Fe6N (P-31m)

This crystal was built from Mn6N (P-31m; itself a constructed crystal) by replacing Mn by Fe.

How was it computed?
We optimised the atoms and lattice with plane-wave PBEsol in VASP, keeping the symmetry. We then ran the hybrid HSE06 (VASP) and r2SCAN (Quantum ESPRESSO) on the result. For comparison we relaxed it with the machine-learned potential SevenNet-l3i5.

Computing times, on virtual CPUs of a shared Intel Xeon server
Method | k-points | One run
PBEsol (VASP) | 9×9×9 | not given
r2SCAN (Quantum ESPRESSO) | 9×9×9 | 8.8 min on 16 CPUs
OFR2 (VASP) | 9×9×9 | not given
HSE06 (VASP) | 8×8×8 | not given
RPA@PBEsol (VASP) | n/a | not given
SevenNet-l3i5 | n/a | under 1 s on 1 CPU
PBEsol+DMFT (w2dynamics) | 12×14×14 | not given
One run is the wall time to compute the 7-atom cell from scratch, at fixed geometry with those k-points, plus any analysis of its bands, orbitals and charges, which differs between methods. HSE06 (VASP) takes its exact exchange from every second k-point along each axis. The RPA's time for a cell covers about twenty starts of its program, on the primitive cell and several k-meshes, which count as one run. DMFT's k-points and times are for primitive cells, which can have fewer atoms, and one run covers its bands and all the iterations of its loop.

A machine-learned potential finds that this structure, once disturbed, distorts and gains at least 35 meV per atom. HSE06 tends to make a metal's bands too wide and its moments too large, so a GGA is often nearer to measurement. The density of states is a broadened average over interpolated bands, and can be 20% or more from the value at the Fermi level itself. Bulk Fe6N was computed with parallel spins. At its relaxed geometry under PBEsol, the lower of two antiparallel starts ends about 60 meV per magnetic atom higher, and no other order was tried.

What does the calculation predict?
Formation energy (eV/atom): PBEsol gives −0.029, SevenNet-l3i5 gives −0.073
Spin moment per atom (μB): PBEsol gives 1.66, HSE06 gives 2.55, r2SCAN gives 2.36
Volume per atom (Å³): PBEsol gives 10.15, SevenNet-l3i5 gives 10.80
Bulk modulus (GPa): SevenNet-l3i5 gives 180
Density of states at E_F (states/eV per atom): PBEsol gives 1.02, HSE06 gives 0.26, r2SCAN gives 0.82

It has no band gap in PBEsol, and the states at the Fermi level are mainly Fe d. It has none in HSE06 either. Dynamical mean-field theory (PBEsol+DMFT in w2dynamics; U = 7.2 eV and J = 0.82 eV on Fe d; a static U of 6 eV on N p) describes the paramagnet at 600 K. Such results depend on U and J, and some true Mott insulators stay metals. The paramagnet is a metal whose quasiparticles are damped, so its mass enhancement is rough. It has a mass enhancement of 2.9 and unscreened d moments of up to 1.2 μB.

What is known of its stability?
At 0 K, SevenNet-l3i5 finds no imaginary vibration in a supercell of 56 atoms. The RPA's numerical error is about 5 meV per atom in a crystal with a clear gap and 15 in one without (40 in a magnetic metal), or at times three times that, so it doesn't resolve smaller differences. Its formation energies count from magnetic elements whose own energies can be 0.1 to 0.2 eV per atom off. In RPA@PBEsol (VASP), at the PBEsol geometry and so with some strain energy, this crystal's formation energy from the elements is 0.081 eV/atom.

Where are the atoms?
Trigonal, P-31m (No. 162), with a = 4.424 Å, c = 4.194 Å
N 1a (0, 0, 0)
Fe 6k (0, 0.3437, 0.258)